Relaxed structures from a DFT study of AlCl2 adsorbed on Rh(211)

They can include metastable forms and reference structures, such as a clean host or a free molecule. Learned potentials proposed many of the starting structures, and made any amorphous part.

A slab (AlCl2Rh72), relaxed in rev-vdW-DF2 with the first 36 atoms held:
75
Lattice="10.4379 0 0 -2.0876 10.227 0 0 0 25" pbc="T T F"
Rh 9.394 0.852 6
Rh 7.307 2.557 6
Rh 5.219 4.261 6
Rh 3.131 5.966 6
Rh 1.044 7.67 6
Rh -1.044 9.375 6
Rh 3.479 0 6.778
Rh 1.392 1.704 6.778
Rh -0.696 3.409 6.778
Rh 7.654 5.114 6.778
Rh 5.567 6.818 6.778
Rh 3.479 8.523 6.778
Rh 5.915 0.852 7.556
Rh 3.827 2.557 7.556
Rh 1.74 4.261 7.556
Rh -0.348 5.966 7.556
Rh 8.002 7.67 7.556
Rh 5.915 9.375 7.556
Rh 0 0 8.334
Rh 8.35 1.704 8.334
Rh 6.263 3.409 8.334
Rh 4.175 5.114 8.334
Rh 2.088 6.818 8.334
Rh 0 8.523 8.334
Rh 2.436 0.852 9.112
Rh 0.348 2.557 9.112
Rh 8.698 4.261 9.112
Rh 6.611 5.966 9.112
Rh 4.523 7.67 9.112
Rh 2.436 9.375 9.112
Rh 6.959 0 9.89
Rh 4.871 1.704 9.89
Rh 2.783 3.409 9.89
Rh 0.696 5.114 9.89
Rh -1.392 6.818 9.89
Rh 6.959 8.523 9.89
Rh 9.389 0.845 10.65
Rh 5.215 4.24 10.634
Rh 3.117 5.949 10.64
Rh 1.023 7.662 10.634
Rh 7.3 2.539 10.653
Rh -1.06 9.365 10.653
Rh 1.373 1.685 11.403
Rh 9.727 3.387 11.403
Rh 7.635 5.093 11.401
Rh 5.541 6.795 11.412
Rh 3.462 8.492 11.412
Rh 1.376 10.204 11.401
Rh 5.914 0.85 12.179
Rh 3.821 2.562 12.188
Rh 1.734 4.255 12.207
Rh -0.341 5.961 12.188
Rh 8.001 7.669 12.179
Rh 5.915 9.374 12.174
Rh 10.433 0.003 13.046
Rh 8.354 1.7 13.046
Rh 6.272 3.408 13.024
Rh 4.195 5.095 12.988
Rh 2.066 6.834 12.988
Rh -0.003 8.531 13.024
Rh 2.425 0.835 13.693
Rh 0.358 2.569 13.708
Rh 8.683 4.247 13.693
Rh 6.608 5.958 13.704
Rh 2.429 9.37 13.704
Rh 4.508 7.651 13.795
Rh 4.852 1.65 14.411
Rh 8.997 6.789 14.411
Rh 6.926 8.481 14.418
Rh 4.837 10.186 14.418
Rh 2.806 3.384 14.483
Rh 0.667 5.13 14.483
Al 3.163 6.005 15.171
Cl 3.912 4.268 16.47
Cl 1.31 6.392 16.469

A slab (AlCl2Rh72), relaxed in rev-vdW-DF2 with the first 36 atoms held:
75
Lattice="10.4379 0 0 -2.0876 10.227 0 0 0 25" pbc="T T F"
Rh 9.394 0.852 6
Rh 7.307 2.557 6
Rh 5.219 4.261 6
Rh 3.131 5.966 6
Rh 1.044 7.67 6
Rh -1.044 9.375 6
Rh 3.479 0 6.778
Rh 1.392 1.704 6.778
Rh -0.696 3.409 6.778
Rh 7.654 5.114 6.778
Rh 5.567 6.818 6.778
Rh 3.479 8.523 6.778
Rh 5.915 0.852 7.556
Rh 3.827 2.557 7.556
Rh 1.74 4.261 7.556
Rh -0.348 5.966 7.556
Rh 8.002 7.67 7.556
Rh 5.915 9.375 7.556
Rh 0 0 8.334
Rh 8.35 1.704 8.334
Rh 6.263 3.409 8.334
Rh 4.175 5.114 8.334
Rh 2.088 6.818 8.334
Rh 0 8.523 8.334
Rh 2.436 0.852 9.112
Rh 0.348 2.557 9.112
Rh 8.698 4.261 9.112
Rh 6.611 5.966 9.112
Rh 4.523 7.67 9.112
Rh 2.436 9.375 9.112
Rh 6.959 0 9.89
Rh 4.871 1.704 9.89
Rh 2.783 3.409 9.89
Rh 0.696 5.114 9.89
Rh -1.392 6.818 9.89
Rh 6.959 8.523 9.89
Rh 9.385 0.841 10.647
Rh 5.213 4.24 10.638
Rh 1.024 7.66 10.638
Rh 7.294 2.541 10.652
Rh 3.121 5.954 10.651
Rh -1.057 9.359 10.652
Rh 1.372 1.682 11.399
Rh 9.724 3.385 11.399
Rh 7.638 5.092 11.39
Rh 5.54 6.8 11.415
Rh 3.467 8.493 11.415
Rh 1.374 10.206 11.39
Rh 5.907 0.854 12.174
Rh 3.804 2.572 12.212
Rh 1.738 4.259 12.193
Rh -0.329 5.946 12.212
Rh 8.006 7.663 12.174
Rh 5.92 9.381 12.172
Rh 8.349 1.702 13.034
Rh 6.261 3.409 13.031
Rh 4.203 5.103 13.024
Rh 2.072 6.844 13.024
Rh 0 8.521 13.031
Rh 8.348 10.225 13.034
Rh 2.425 0.81 13.683
Rh 0.326 2.53 13.693
Rh 8.659 4.242 13.683
Rh 6.624 5.957 13.696
Rh 2.425 9.386 13.696
Rh 4.542 7.694 13.78
Rh 6.931 0 14.412
Rh 4.844 1.659 14.418
Rh 9.007 6.782 14.418
Rh 6.964 8.495 14.412
Rh 2.781 3.337 14.462
Rh 0.625 5.097 14.461
Al 3.033 5.846 15.097
Cl 1.815 4.354 16.536
Cl 4.106 7.16 16.461

A slab (AlCl2Rh72), relaxed in rev-vdW-DF2 with the first 36 atoms held:
75
Lattice="10.4379 0 0 -2.0876 10.227 0 0 0 25" pbc="T T F"
Rh 9.394 0.852 6
Rh 7.307 2.557 6
Rh 5.219 4.261 6
Rh 3.131 5.966 6
Rh 1.044 7.67 6
Rh -1.044 9.375 6
Rh 3.479 0 6.778
Rh 1.392 1.704 6.778
Rh -0.696 3.409 6.778
Rh 7.654 5.114 6.778
Rh 5.567 6.818 6.778
Rh 3.479 8.523 6.778
Rh 5.915 0.852 7.556
Rh 3.827 2.557 7.556
Rh 1.74 4.261 7.556
Rh -0.348 5.966 7.556
Rh 8.002 7.67 7.556
Rh 5.915 9.375 7.556
Rh 0 0 8.334
Rh 8.35 1.704 8.334
Rh 6.263 3.409 8.334
Rh 4.175 5.114 8.334
Rh 2.088 6.818 8.334
Rh 0 8.523 8.334
Rh 2.436 0.852 9.112
Rh 0.348 2.557 9.112
Rh 8.698 4.261 9.112
Rh 6.611 5.966 9.112
Rh 4.523 7.67 9.112
Rh 2.436 9.375 9.112
Rh 6.959 0 9.89
Rh 4.871 1.704 9.89
Rh 2.783 3.409 9.89
Rh 0.696 5.114 9.89
Rh -1.392 6.818 9.89
Rh 6.959 8.523 9.89
Rh 9.387 0.844 10.647
Rh 5.215 4.236 10.626
Rh 3.12 5.949 10.643
Rh 1.029 7.662 10.635
Rh 7.299 2.539 10.653
Rh -1.062 9.364 10.656
Rh 1.373 1.688 11.401
Rh 9.725 3.389 11.406
Rh 7.634 5.092 11.402
Rh 5.544 6.796 11.409
Rh 3.467 8.498 11.41
Rh 1.374 10.204 11.403
Rh 5.913 0.852 12.182
Rh 3.811 2.566 12.197
Rh 1.725 4.265 12.225
Rh -0.343 5.967 12.193
Rh 8.01 7.661 12.199
Rh 5.922 9.369 12.175
Rh -0.002 0.005 13.049
Rh 8.354 1.699 13.043
Rh 6.263 3.404 13.028
Rh 4.211 5.089 12.979
Rh 2.059 6.855 13.002
Rh -0.01 8.534 13.022
Rh 2.427 0.839 13.692
Rh 0.35 2.55 13.704
Rh 8.664 4.23 13.69
Rh 6.609 5.961 13.704
Rh 2.432 9.379 13.706
Rh 4.513 7.661 13.789
Rh 4.845 1.653 14.417
Rh 6.924 8.49 14.421
Rh 4.843 10.191 14.418
Rh 2.809 3.383 14.497
Rh 0.694 5.096 14.472
Rh 8.992 6.805 14.458
Al 3.141 5.951 15.052
Cl -0.363 6.033 16.386
Cl 3.456 4.476 16.695

A slab (AlCl2Rh72), relaxed in rev-vdW-DF2 with the first 36 atoms held:
75
Lattice="10.4379 0 0 -2.0876 10.227 0 0 0 25" pbc="T T F"
Rh 9.394 0.852 6
Rh 7.307 2.557 6
Rh 5.219 4.261 6
Rh 3.131 5.966 6
Rh 1.044 7.67 6
Rh -1.044 9.375 6
Rh 3.479 0 6.778
Rh 1.392 1.704 6.778
Rh -0.696 3.409 6.778
Rh 7.654 5.114 6.778
Rh 5.567 6.818 6.778
Rh 3.479 8.523 6.778
Rh 5.915 0.852 7.556
Rh 3.827 2.557 7.556
Rh 1.74 4.261 7.556
Rh -0.348 5.966 7.556
Rh 8.002 7.67 7.556
Rh 5.915 9.375 7.556
Rh 0 0 8.334
Rh 8.35 1.704 8.334
Rh 6.263 3.409 8.334
Rh 4.175 5.114 8.334
Rh 2.088 6.818 8.334
Rh 0 8.523 8.334
Rh 2.436 0.852 9.112
Rh 0.348 2.557 9.112
Rh 8.698 4.261 9.112
Rh 6.611 5.966 9.112
Rh 4.523 7.67 9.112
Rh 2.436 9.375 9.112
Rh 6.959 0 9.89
Rh 4.871 1.704 9.89
Rh 2.783 3.409 9.89
Rh 0.696 5.114 9.89
Rh -1.392 6.818 9.89
Rh 6.959 8.523 9.89
Rh 9.373 0.847 10.638
Rh 5.213 4.255 10.648
Rh -1.049 9.362 10.642
Rh 7.293 2.543 10.654
Rh 3.12 5.951 10.655
Rh 1.033 7.653 10.656
Rh 1.374 1.681 11.413
Rh 9.727 3.384 11.404
Rh 7.636 5.092 11.399
Rh 5.548 6.793 11.401
Rh 3.46 8.5 11.398
Rh 1.371 10.202 11.402
Rh 5.913 0.852 12.176
Rh 3.826 2.561 12.174
Rh 1.74 4.26 12.178
Rh -0.363 5.974 12.194
Rh 8.002 7.667 12.186
Rh 5.921 9.355 12.197
Rh 10.41 0 12.98
Rh 8.339 1.715 13.034
Rh 6.256 3.408 13.04
Rh 4.174 5.109 13.048
Rh 2.091 6.819 13.039
Rh 0.01 8.52 13.031
Rh 0.335 2.561 13.733
Rh 8.687 4.255 13.692
Rh 6.598 5.946 13.701
Rh 4.512 7.659 13.696
Rh 2.434 9.366 13.7
Rh 2.451 0.835 13.759
Rh 4.85 1.659 14.419
Rh 2.756 3.377 14.422
Rh 0.673 5.074 14.414
Rh -1.371 6.777 14.449
Rh 4.834 10.198 14.417
Rh 6.916 8.535 14.45
Al 0.621 0.099 15.309
Cl 8.554 8.227 16.352
Cl 0.117 1.431 16.906
